Relaxed structures from a DFT study of HCl adsorbed on amorphous Ta2O5 with 4.7 OH per nm²

They can include metastable forms and reference structures, such as a clean host or a free molecule. Learned potentials proposed many of the starting structures, and made any amorphous part.

A slab (ClH13O66Ta24), relaxed in r2SCAN+rVV10 with the first 49 atoms held:
104
Lattice="11.1278 0 0 -0.443 11.4116 0 0 0 29" pbc="T T F"
H 3.724 9.519 5
H 2.882 7.387 5.176
O 2.842 9.295 5.318
O 2.924 6.495 5.567
H 0.595 9.244 5.573
H 1.855 0.684 6.546
O 0.745 9.534 6.479
H 6.773 5.905 6.679
O 9.882 7.999 6.74
O 7.698 6.181 6.752
O 4.599 10.291 6.785
O 2.536 0.328 7.125
O 4.84 5.154 7.054
Ta 2.679 9.712 7.248
Ta 3.183 6.081 7.387
O 7.596 0.341 7.471
O 9.711 10.951 7.577
H 5.228 4.593 7.747
O 1.61 5.16 7.701
O 10.525 2.332 7.774
O 10.202 5.142 7.752
Ta 9.133 6.652 7.841
O 3.209 7.957 7.753
Ta 5.841 0.005 8.033
O 1.934 2.64 7.963
Ta 10.502 9.309 8.037
O 4.866 1.625 8.154
Ta 9.224 1.087 8.33
Ta 0.371 3.85 8.551
O 7.918 2.576 8.663
O 1.227 9.525 8.707
Ta 3.028 1.444 8.814
O 8.508 8.423 8.819
O 3.427 10.754 8.916
O -0.254 7.551 9.128
O 3.652 5.793 9.381
O 8.093 5.995 9.474
O 5.946 4.169 9.618
O 5.814 10.594 9.649
Ta 7.89 4.029 9.814
O 9.86 3.814 9.904
O 9.649 0.663 10.041
O 5.704 8.032 9.97
O 10.435 9.963 10.014
O 1.763 1.004 10.234
O 3.557 2.826 10.165
O 1.224 3.877 10.188
Ta 7.494 7.897 10.373
O 2.809 8.551 10.393
Ta 4.328 4.607 10.547
Ta 0.824 8.475 10.539
Ta 4.324 9.598 10.642
Ta 0.223 0.004 11.233
O -0.061 2.036 11.542
O 1.377 6.796 11.506
O 7.693 9.385 11.507
O 8.01 3.569 11.605
Ta 1.964 2.677 11.697
O 1.016 9.984 11.697
O 3.702 11.075 11.694
O 10.324 8.054 11.768
O 5.411 5.462 11.89
Ta 10.04 3.591 11.983
O 2.948 4.603 11.968
O 10.035 5.426 11.99
O 7.758 6.815 12.025
O 4.804 8.789 12.299
O 1.615 0.863 12.674
O 3.578 2.266 12.666
O 9.765 10.977 12.686
O 0.819 3.904 12.844
Ta 1.73 5.819 13.008
Ta 9.684 7.007 13.126
O 7.519 0.252 13.189
Ta 8.191 10.147 13.2
Ta 3.419 0.441 13.344
Ta 6.575 5.833 13.307
O 9.423 3.098 13.758
O 3.006 7.017 13.773
O 0.185 6.525 13.981
O 8.766 8.463 14.023
Ta 4.199 8.492 14.094
O 3.098 9.987 14.062
O 5.125 0.81 14.248
O 8.409 5.626 14.168
O 6.389 4.177 14.272
O 5.691 7.016 14.332
O 6.138 9.613 14.353
O 2.464 4.595 14.817
H 2.328 3.628 14.882
Ta 8.129 3.737 14.941
Ta 6.751 0.381 14.994
H 3.369 4.76 15.103
H 6.481 9.106 15.101
O 8.258 10.872 15.185
Cl 2.452 1.249 15.461
O 7.473 2.057 15.545
H 8.553 10.314 15.909
O 4.311 8.553 16.065
H 4.748 7.834 16.528
O 8.724 4.344 16.629
O 5.735 11.01 16.622
H 5.145 10.24 16.71
H 8.863 3.806 17.412

A slab (ClH13O66Ta24), relaxed in r2SCAN+rVV10 with the first 49 atoms held:
104
Lattice="11.1278 0 0 -0.443 11.4116 0 0 0 29" pbc="T T F"
H 3.724 9.519 5
H 2.882 7.387 5.176
O 2.842 9.295 5.318
O 2.924 6.495 5.567
H 0.595 9.244 5.573
H 1.855 0.684 6.546
O 0.745 9.534 6.479
H 6.773 5.905 6.679
O 9.882 7.999 6.74
O 7.698 6.181 6.752
O 4.599 10.291 6.785
O 2.536 0.328 7.125
O 4.84 5.154 7.054
Ta 2.679 9.712 7.248
Ta 3.183 6.081 7.387
O 7.596 0.341 7.471
O 9.711 10.951 7.577
H 5.228 4.593 7.747
O 1.61 5.16 7.701
O 10.525 2.332 7.774
O 10.202 5.142 7.752
Ta 9.133 6.652 7.841
O 3.209 7.957 7.753
Ta 5.841 0.005 8.033
O 1.934 2.64 7.963
Ta 10.502 9.309 8.037
O 4.866 1.625 8.154
Ta 9.224 1.087 8.33
Ta 0.371 3.85 8.551
O 7.918 2.576 8.663
O 1.227 9.525 8.707
Ta 3.028 1.444 8.814
O 8.508 8.423 8.819
O 3.427 10.754 8.916
O -0.254 7.551 9.128
O 3.652 5.793 9.381
O 8.093 5.995 9.474
O 5.946 4.169 9.618
O 5.814 10.594 9.649
Ta 7.89 4.029 9.814
O 9.86 3.814 9.904
O 9.649 0.663 10.041
O 5.704 8.032 9.97
O 10.435 9.963 10.014
O 1.763 1.004 10.234
O 3.557 2.826 10.165
O 1.224 3.877 10.188
Ta 7.494 7.897 10.373
O 2.809 8.551 10.393
Ta 0.806 8.43 10.547
Ta 4.329 4.614 10.553
Ta 4.376 9.515 10.599
Ta -0.214 11.406 11.221
O 1.218 6.761 11.404
O 7.708 9.411 11.459
O 3.762 11.19 11.514
O -0.042 2.033 11.556
O 8.008 3.501 11.583
Ta 1.954 2.712 11.712
O 10.204 8.098 11.725
O 0.994 9.987 11.721
O 5.368 5.527 11.886
Ta 10.04 3.594 11.976
O 2.925 4.582 11.953
O 9.94 5.433 11.996
O 7.681 6.829 12.005
O 4.837 8.992 12.335
O 3.574 2.267 12.669
O 9.693 11.112 12.69
O 1.615 0.872 12.769
O 0.792 3.927 12.836
Ta 1.745 5.831 13.006
Ta 3.457 0.362 13.078
Ta 9.649 7.02 13.093
O 3.103 7.122 13.179
Ta 8.192 10.151 13.163
O 6.674 11.266 13.246
Ta 6.472 5.961 13.337
O 9.404 3.166 13.75
O 0.151 6.647 13.903
O 8.624 8.477 13.96
O 2.901 10.038 13.975
Ta 4.003 8.518 14.098
O 6.269 4.289 14.247
O 8.318 5.676 14.159
O 5.633 7.229 14.318
O 4.799 0.763 14.47
O 2.328 5.316 14.83
Ta 8.009 3.769 14.853
Ta 6.507 0.328 15.064
O 5.391 9.671 15.147
O 7.338 2.031 15.199
O 7.986 10.75 15.171
H 1.792 4.73 15.371
H 6.067 9.079 15.501
H 2.876 6.9 15.677
O 3.158 7.84 15.72
H 8.433 10.339 15.915
H 1.719 8.631 16.095
Cl 0.565 9.243 16.361
O 8.528 4.204 16.61
O 6.349 0.168 16.965
H 8.443 3.664 17.399
H 5.501 10.87 17.466

A slab (ClH13O66Ta24), relaxed in r2SCAN+rVV10 with the first 49 atoms held:
104
Lattice="11.1278 0 0 -0.443 11.4116 0 0 0 29" pbc="T T F"
H 3.724 9.519 5
H 2.882 7.387 5.176
O 2.842 9.295 5.318
O 2.924 6.495 5.567
H 0.595 9.244 5.573
H 1.855 0.684 6.546
O 0.745 9.534 6.479
H 6.773 5.905 6.679
O 9.882 7.999 6.74
O 7.698 6.181 6.752
O 4.599 10.291 6.785
O 2.536 0.328 7.125
O 4.84 5.154 7.054
Ta 2.679 9.712 7.248
Ta 3.183 6.081 7.387
O 7.596 0.341 7.471
O 9.711 10.951 7.577
H 5.228 4.593 7.747
O 1.61 5.16 7.701
O 10.525 2.332 7.774
O 10.202 5.142 7.752
Ta 9.133 6.652 7.841
O 3.209 7.957 7.753
Ta 5.841 0.005 8.033
O 1.934 2.64 7.963
Ta 10.502 9.309 8.037
O 4.866 1.625 8.154
Ta 9.224 1.087 8.33
Ta 0.371 3.85 8.551
O 7.918 2.576 8.663
O 1.227 9.525 8.707
Ta 3.028 1.444 8.814
O 8.508 8.423 8.819
O 3.427 10.754 8.916
O -0.254 7.551 9.128
O 3.652 5.793 9.381
O 8.093 5.995 9.474
O 5.946 4.169 9.618
O 5.814 10.594 9.649
Ta 7.89 4.029 9.814
O 9.86 3.814 9.904
O 9.649 0.663 10.041
O 5.704 8.032 9.97
O 10.435 9.963 10.014
O 1.763 1.004 10.234
O 3.557 2.826 10.165
O 1.224 3.877 10.188
Ta 7.494 7.897 10.373
O 2.809 8.551 10.393
Ta 4.33 4.617 10.55
Ta 0.817 8.462 10.532
Ta 4.384 9.505 10.623
Ta 0.227 0.014 11.216
O 1.282 6.752 11.403
O 7.717 9.399 11.47
O 3.769 11.197 11.515
O -0.055 2.042 11.564
O 8.011 3.513 11.591
Ta 1.952 2.71 11.712
O 1.013 10.004 11.7
O 5.37 5.578 11.839
O 10.282 8.082 11.753
Ta 10.019 3.595 12.008
O 2.929 4.593 11.954
O 9.988 5.434 11.998
O 7.735 6.829 11.991
O 4.787 8.963 12.346
O 3.55 2.268 12.688
O 9.71 11.103 12.686
O 1.606 0.869 12.762
O 0.802 3.912 12.857
Ta 1.701 5.836 12.959
Ta 3.457 0.345 13.08
Ta 9.655 7.021 13.112
Ta 8.192 10.179 13.167
O 6.738 11.366 13.2
Ta 6.493 5.964 13.295
O 2.995 7.068 13.472
O 9.41 3.234 13.801
O 0.161 6.599 13.943
O 8.682 8.503 13.966
O 2.881 10.04 14.015
O 6.306 4.245 14.123
O 8.317 5.722 14.158
O 5.648 7.239 14.227
Ta 4.012 8.529 14.204
O 4.82 0.772 14.425
O 2.365 4.881 14.812
Ta 7.974 3.812 14.892
Ta 6.536 0.366 15.035
O 5.557 9.71 14.964
H 2.014 4.02 15.056
O 7.351 2.052 15.223
O 8.042 10.819 15.151
H 3.16 5.072 15.439
H 6.023 9.164 15.606
H 8.417 10.358 15.906
O 3.663 8.022 15.965
H 3.912 7.147 16.389
O 8.384 4.294 16.654
Cl 4.544 5.296 16.701
O 6.311 0.107 16.908
H 7.756 4.607 17.316
H 5.413 10.852 17.426

A slab (ClH13O66Ta24), relaxed in r2SCAN+rVV10 with the first 49 atoms held:
104
Lattice="11.1278 0 0 -0.443 11.4116 0 0 0 29" pbc="T T F"
H 3.724 9.519 5
H 2.882 7.387 5.176
O 2.842 9.295 5.318
O 2.924 6.495 5.567
H 0.595 9.244 5.573
H 1.855 0.684 6.546
O 0.745 9.534 6.479
H 6.773 5.905 6.679
O 9.882 7.999 6.74
O 7.698 6.181 6.752
O 4.599 10.291 6.785
O 2.536 0.328 7.125
O 4.84 5.154 7.054
Ta 2.679 9.712 7.248
Ta 3.183 6.081 7.387
O 7.596 0.341 7.471
O 9.711 10.951 7.577
H 5.228 4.593 7.747
O 1.61 5.16 7.701
O 10.525 2.332 7.774
O 10.202 5.142 7.752
Ta 9.133 6.652 7.841
O 3.209 7.957 7.753
Ta 5.841 0.005 8.033
O 1.934 2.64 7.963
Ta 10.502 9.309 8.037
O 4.866 1.625 8.154
Ta 9.224 1.087 8.33
Ta 0.371 3.85 8.551
O 7.918 2.576 8.663
O 1.227 9.525 8.707
Ta 3.028 1.444 8.814
O 8.508 8.423 8.819
O 3.427 10.754 8.916
O -0.254 7.551 9.128
O 3.652 5.793 9.381
O 8.093 5.995 9.474
O 5.946 4.169 9.618
O 5.814 10.594 9.649
Ta 7.89 4.029 9.814
O 9.86 3.814 9.904
O 9.649 0.663 10.041
O 5.704 8.032 9.97
O 10.435 9.963 10.014
O 1.763 1.004 10.234
O 3.557 2.826 10.165
O 1.224 3.877 10.188
Ta 7.494 7.897 10.373
O 2.809 8.551 10.393
Ta 0.809 8.432 10.541
Ta 4.327 4.613 10.551
Ta 4.38 9.509 10.613
Ta -0.211 11.404 11.22
O 1.206 6.764 11.405
O 7.694 9.411 11.46
O 3.761 11.195 11.518
O -0.04 2.03 11.559
O 8.013 3.52 11.59
Ta 1.956 2.712 11.717
O 10.178 8.097 11.694
O 0.986 9.976 11.732
O 5.368 5.518 11.887
Ta 10.045 3.588 11.977
O 2.921 4.596 11.955
O 9.985 5.43 12.018
O 7.691 6.813 11.992
O 4.824 8.984 12.341
O 3.57 2.271 12.68
O 9.691 11.113 12.686
O 1.619 0.865 12.768
O 0.797 3.919 12.845
Ta 1.744 5.843 13.006
Ta 3.462 0.358 13.085
Ta 9.642 7.028 13.073
O 3.084 7.128 13.201
Ta 8.187 10.157 13.158
O 6.678 11.283 13.244
Ta 6.482 5.953 13.327
O 9.407 3.158 13.749
O 0.158 6.752 13.924
O 8.613 8.472 13.942
O 2.903 10.044 13.999
Ta 4.004 8.515 14.146
O 8.332 5.672 14.151
O 6.277 4.29 14.262
O 5.666 7.244 14.282
O 4.81 0.77 14.474
O 2.279 5.296 14.831
Ta 8.018 3.772 14.856
Ta 6.517 0.334 15.067
O 5.411 9.68 15.148
O 7.352 2.034 15.216
O 7.994 10.745 15.164
H 1.785 4.641 15.329
H 0.336 8.306 15.274
H 6.092 9.091 15.496
H 2.958 6.852 15.744
O 3.308 7.764 15.742
H 8.47 10.316 15.882
Cl 0.075 9.36 15.983
O 8.546 4.214 16.611
O 6.355 0.17 16.97
H 8.439 3.674 17.398
H 5.513 10.859 17.458

A slab (ClH13O66Ta24), relaxed in r2SCAN+rVV10 with the first 49 atoms held:
104
Lattice="11.1278 0 0 -0.443 11.4116 0 0 0 29" pbc="T T F"
H 3.724 9.519 5
H 2.882 7.387 5.176
O 2.842 9.295 5.318
O 2.924 6.495 5.567
H 0.595 9.244 5.573
H 1.855 0.684 6.546
O 0.745 9.534 6.479
H 6.773 5.905 6.679
O 9.882 7.999 6.74
O 7.698 6.181 6.752
O 4.599 10.291 6.785
O 2.536 0.328 7.125
O 4.84 5.154 7.054
Ta 2.679 9.712 7.248
Ta 3.183 6.081 7.387
O 7.596 0.341 7.471
O 9.711 10.951 7.577
H 5.228 4.593 7.747
O 1.61 5.16 7.701
O 10.525 2.332 7.774
O 10.202 5.142 7.752
Ta 9.133 6.652 7.841
O 3.209 7.957 7.753
Ta 5.841 0.005 8.033
O 1.934 2.64 7.963
Ta 10.502 9.309 8.037
O 4.866 1.625 8.154
Ta 9.224 1.087 8.33
Ta 0.371 3.85 8.551
O 7.918 2.576 8.663
O 1.227 9.525 8.707
Ta 3.028 1.444 8.814
O 8.508 8.423 8.819
O 3.427 10.754 8.916
O -0.254 7.551 9.128
O 3.652 5.793 9.381
O 8.093 5.995 9.474
O 5.946 4.169 9.618
O 5.814 10.594 9.649
Ta 7.89 4.029 9.814
O 9.86 3.814 9.904
O 9.649 0.663 10.041
O 5.704 8.032 9.97
O 10.435 9.963 10.014
O 1.763 1.004 10.234
O 3.557 2.826 10.165
O 1.224 3.877 10.188
Ta 7.494 7.897 10.373
O 2.809 8.551 10.393
Ta 4.359 9.535 10.549
Ta 4.323 4.609 10.552
Ta 0.791 8.418 10.562
Ta -0.222 11.402 11.233
O 1.259 6.769 11.442
O 7.701 9.387 11.487
O 3.777 11.159 11.526
O -0.039 2.031 11.56
O 8.003 3.513 11.589
Ta 1.953 2.714 11.717
O 10.222 8.069 11.725
O 0.99 9.983 11.718
O 5.38 5.497 11.872
Ta 10.026 3.577 11.996
O 2.92 4.593 11.96
O 9.984 5.412 11.986
O 7.707 6.802 11.984
O 4.887 8.996 12.311
O 3.586 2.258 12.646
O 9.677 11.102 12.693
O 1.622 0.871 12.783
O 0.801 3.908 12.867
Ta 1.726 5.814 13.05
Ta 3.471 0.364 13.095
Ta 9.638 6.99 13.097
Ta 8.177 10.142 13.2
Ta 6.511 5.905 13.313
O 3.017 7.175 13.325
O 6.668 11.257 13.271
O 9.392 3.137 13.757
O 0.136 6.613 13.935
O 2.88 10 13.938
O 8.661 8.456 13.96
Ta 4.104 8.568 13.979
O 8.338 5.641 14.138
O 5.654 7.191 14.217
O 6.287 4.246 14.261
O 4.769 0.752 14.494
O 2.403 5.292 14.849
Ta 7.995 3.707 14.893
Ta 6.485 0.264 15.121
O 5.361 9.649 15.105
O 7.338 1.973 15.241
O 7.957 10.668 15.208
H 2.007 4.568 15.343
H 3.184 6.751 15.737
O 3.524 7.669 15.873
H 5.708 9.139 15.934
H 8.182 10.063 15.924
O 8.567 4.199 16.604
H 4.232 7.688 16.575
O 6.335 0.006 16.974
H 8.412 4.989 17.13
Cl 6.022 8.274 17.506
H 5.882 10.597 17.501

A slab (ClH13O66Ta24), relaxed in r2SCAN+rVV10 with the first 49 atoms held:
104
Lattice="11.1278 0 0 -0.443 11.4116 0 0 0 29" pbc="T T F"
H 3.724 9.519 5
H 2.882 7.387 5.176
O 2.842 9.295 5.318
O 2.924 6.495 5.567
H 0.595 9.244 5.573
H 1.855 0.684 6.546
O 0.745 9.534 6.479
H 6.773 5.905 6.679
O 9.882 7.999 6.74
O 7.698 6.181 6.752
O 4.599 10.291 6.785
O 2.536 0.328 7.125
O 4.84 5.154 7.054
Ta 2.679 9.712 7.248
Ta 3.183 6.081 7.387
O 7.596 0.341 7.471
O 9.711 10.951 7.577
H 5.228 4.593 7.747
O 1.61 5.16 7.701
O 10.525 2.332 7.774
O 10.202 5.142 7.752
Ta 9.133 6.652 7.841
O 3.209 7.957 7.753
Ta 5.841 0.005 8.033
O 1.934 2.64 7.963
Ta 10.502 9.309 8.037
O 4.866 1.625 8.154
Ta 9.224 1.087 8.33
Ta 0.371 3.85 8.551
O 7.918 2.576 8.663
O 1.227 9.525 8.707
Ta 3.028 1.444 8.814
O 8.508 8.423 8.819
O 3.427 10.754 8.916
O -0.254 7.551 9.128
O 3.652 5.793 9.381
O 8.093 5.995 9.474
O 5.946 4.169 9.618
O 5.814 10.594 9.649
Ta 7.89 4.029 9.814
O 9.86 3.814 9.904
O 9.649 0.663 10.041
O 5.704 8.032 9.97
O 10.435 9.963 10.014
O 1.763 1.004 10.234
O 3.557 2.826 10.165
O 1.224 3.877 10.188
Ta 7.494 7.897 10.373
O 2.809 8.551 10.393
Ta 0.811 8.417 10.55
Ta 4.329 4.615 10.553
Ta 4.378 9.509 10.613
Ta -0.208 11.399 11.209
O 1.222 6.755 11.402
O 7.711 9.411 11.461
O 3.767 11.204 11.519
O -0.037 2.029 11.56
O 8.007 3.509 11.583
Ta 1.952 2.725 11.706
O 10.207 8.103 11.722
O 1 9.989 11.717
O 2.919 4.594 11.944
O 5.371 5.518 11.891
Ta 10.043 3.595 11.971
O 9.955 5.434 11.998
O 7.693 6.829 12.002
O 4.817 8.995 12.345
O 3.557 2.275 12.678
O 9.71 11.114 12.695
O 1.606 0.871 12.804
O 0.79 3.922 12.832
Ta 1.751 5.835 13.032
Ta 3.484 0.367 13.092
Ta 9.658 7.021 13.091
O 3.063 7.157 13.231
Ta 8.205 10.154 13.157
O 6.704 11.288 13.243
Ta 6.484 5.96 13.332
O 9.397 3.168 13.737
O 0.159 6.669 13.916
O 8.654 8.488 13.968
O 2.896 10.064 14.016
O 8.336 5.688 14.159
Ta 4.001 8.531 14.156
O 6.29 4.305 14.281
O 5.664 7.256 14.274
O 4.839 0.782 14.449
H 0.888 1.327 14.357
O 2.343 5.215 14.796
Ta 8.036 3.787 14.87
Ta 6.544 0.349 15.065
O 5.424 9.697 15.138
O 7.373 2.045 15.226
H 1.973 4.44 15.232
O 8.009 10.767 15.168
H 6.092 9.102 15.501
Cl 0.758 1.683 15.618
H 3.003 6.886 15.817
O 3.352 7.794 15.78
H 8.45 10.372 15.924
O 8.565 4.243 16.618
O 6.369 0.171 16.965
H 8.705 3.648 17.359
H 5.499 10.867 17.439

A slab (ClH13O66Ta24), relaxed in r2SCAN+rVV10 with the first 49 atoms held:
104
Lattice="11.1278 0 0 -0.443 11.4116 0 0 0 29" pbc="T T F"
H 3.724 9.519 5
H 2.882 7.387 5.176
O 2.842 9.295 5.318
O 2.924 6.495 5.567
H 0.595 9.244 5.573
H 1.855 0.684 6.546
O 0.745 9.534 6.479
H 6.773 5.905 6.679
O 9.882 7.999 6.74
O 7.698 6.181 6.752
O 4.599 10.291 6.785
O 2.536 0.328 7.125
O 4.84 5.154 7.054
Ta 2.679 9.712 7.248
Ta 3.183 6.081 7.387
O 7.596 0.341 7.471
O 9.711 10.951 7.577
H 5.228 4.593 7.747
O 1.61 5.16 7.701
O 10.525 2.332 7.774
O 10.202 5.142 7.752
Ta 9.133 6.652 7.841
O 3.209 7.957 7.753
Ta 5.841 0.005 8.033
O 1.934 2.64 7.963
Ta 10.502 9.309 8.037
O 4.866 1.625 8.154
Ta 9.224 1.087 8.33
Ta 0.371 3.85 8.551
O 7.918 2.576 8.663
O 1.227 9.525 8.707
Ta 3.028 1.444 8.814
O 8.508 8.423 8.819
O 3.427 10.754 8.916
O -0.254 7.551 9.128
O 3.652 5.793 9.381
O 8.093 5.995 9.474
O 5.946 4.169 9.618
O 5.814 10.594 9.649
Ta 7.89 4.029 9.814
O 9.86 3.814 9.904
O 9.649 0.663 10.041
O 5.704 8.032 9.97
O 10.435 9.963 10.014
O 1.763 1.004 10.234
O 3.557 2.826 10.165
O 1.224 3.877 10.188
Ta 7.494 7.897 10.373
O 2.809 8.551 10.393
Ta 0.807 8.48 10.523
Ta 4.341 4.613 10.553
Ta 4.382 9.503 10.612
Ta 0.229 0.018 11.221
O 1.27 6.743 11.353
O 7.716 9.405 11.467
O 3.809 11.192 11.531
O -0.049 2.03 11.576
O 7.972 3.522 11.573
Ta 1.943 2.712 11.714
O 10.277 8.075 11.743
O 1.009 10.001 11.703
O 5.397 5.504 11.884
Ta 9.982 3.562 12.038
O 2.937 4.594 11.983
O 9.986 5.417 12.032
O 7.728 6.828 12.002
O 4.77 8.91 12.338
O 3.557 2.291 12.705
O 9.721 11.101 12.696
O 1.64 0.861 12.758
O 0.798 3.915 12.838
Ta 1.667 5.848 12.898
Ta 3.501 0.369 13.092
Ta 9.658 7.007 13.11
Ta 8.202 10.168 13.163
O 6.728 11.33 13.233
Ta 6.53 5.912 13.337
O 3.005 7.024 13.449
O 9.309 3.151 13.716
O 0.186 6.641 13.936
O 8.67 8.497 13.96
O 2.935 10.039 13.98
O 6.386 4.254 14.242
O 8.365 5.729 14.199
Ta 4.031 8.504 14.173
O 5.643 7.175 14.28
O 4.852 0.8 14.451
H 2.647 4.198 15.036
O 2.047 4.955 15.012
O 5.485 9.676 15.04
Ta 6.581 0.404 15.066
Ta 8.087 3.859 15.092
O 8.022 10.774 15.166
O 7.429 2.054 15.296
H 1.184 4.633 15.362
H 6.138 9.099 15.456
O 3.429 7.988 15.912
H 8.429 10.356 15.929
Cl 10.321 4.096 16.229
H 2.987 7.173 16.163
O 7.534 4.467 16.804
O 6.326 0.1 16.934
H 5.434 10.762 17.33
H 8.116 4.626 17.551
